Relaxed structures: P-3m1 PtSe2(0001) on P63/mmc Ru(0001)

7 cells of PtSe2(0001) on 13 of Ru(0001), with [1-540] along [7-5-20]; the film is strained by −1.4% and −1.4% in the plane and +2.3% along its normal. The learned potential PET-MAD placed the film on the substrate, for up to three pairs of terminations. DFT then relaxed up to 6 Å on each side of the interface, with the rest of the substrate held and the rest of the film rigid, and the same atoms of each slab alone.

The strained slab of P-3m1 PtSe2(0001) alone (21 Pt and 42 Se atoms), relaxed in r2SCAN+rVV10:
63
Lattice="-2.6992 9.3502 0 -6.7479 -7.0126 0 0 0 26.88" pbc="T T F"
Se -6.537 -4.457 6.711
Se -4.995 -1.116 6.711
Se -1.333 -0.782 6.711
Se -7.116 1.889 6.711
Se -3.454 2.224 6.711
Se -5.574 5.23 6.712
Se -1.911 5.563 6.711
Pt -6.346 -6.571 8.05
Pt -6.924 -0.225 8.05
Pt -1.717 3.448 8.049
Pt -4.802 -3.23 8.05
Pt -3.261 0.109 8.05
Pt -5.382 3.115 8.05
Pt -3.839 6.454 8.05
Se -6.731 -2.341 9.367
Se -3.068 -2.007 9.368
Se -8.853 0.664 9.368
Se -5.189 0.999 9.367
Se -1.525 1.332 9.367
Se -7.31 4.005 9.367
Se -3.647 4.338 9.367
Se -6.54 -4.448 12.107
Se -4.997 -1.109 12.107
Se -1.334 -0.775 12.107
Se -7.118 1.896 12.107
Se -3.455 2.23 12.107
Se -5.575 5.236 12.107
Se -1.912 5.57 12.107
Pt -6.347 -6.563 13.442
Pt -4.804 -3.224 13.442
Pt -6.925 -0.219 13.442
Pt -3.262 0.115 13.442
Pt -5.383 3.121 13.442
Pt -1.72 3.455 13.442
Pt -3.841 6.46 13.442
Se -6.733 -2.333 14.776
Se -3.07 -1.999 14.776
Se -8.854 0.672 14.776
Se -5.191 1.006 14.776
Se -1.527 1.34 14.776
Se -7.311 4.012 14.776
Se -3.648 4.346 14.776
Se -6.535 -4.449 17.517
Se -4.993 -1.11 17.517
Se -1.329 -0.776 17.517
Se -7.113 1.896 17.517
Se -3.45 2.23 17.517
Se -5.571 5.235 17.517
Se -1.908 5.569 17.517
Pt -6.34 -6.564 18.832
Pt -4.798 -3.225 18.832
Pt -6.919 -0.219 18.832
Pt -3.255 0.115 18.832
Pt -5.376 3.12 18.832
Pt -1.713 3.454 18.832
Pt -3.834 6.459 18.832
Se -6.726 -2.334 20.169
Se -3.063 -2 20.169
Se -8.847 0.672 20.169
Se -5.183 1.005 20.169
Se -1.52 1.339 20.169
Se -7.304 4.011 20.169
Se -3.641 4.345 20.169
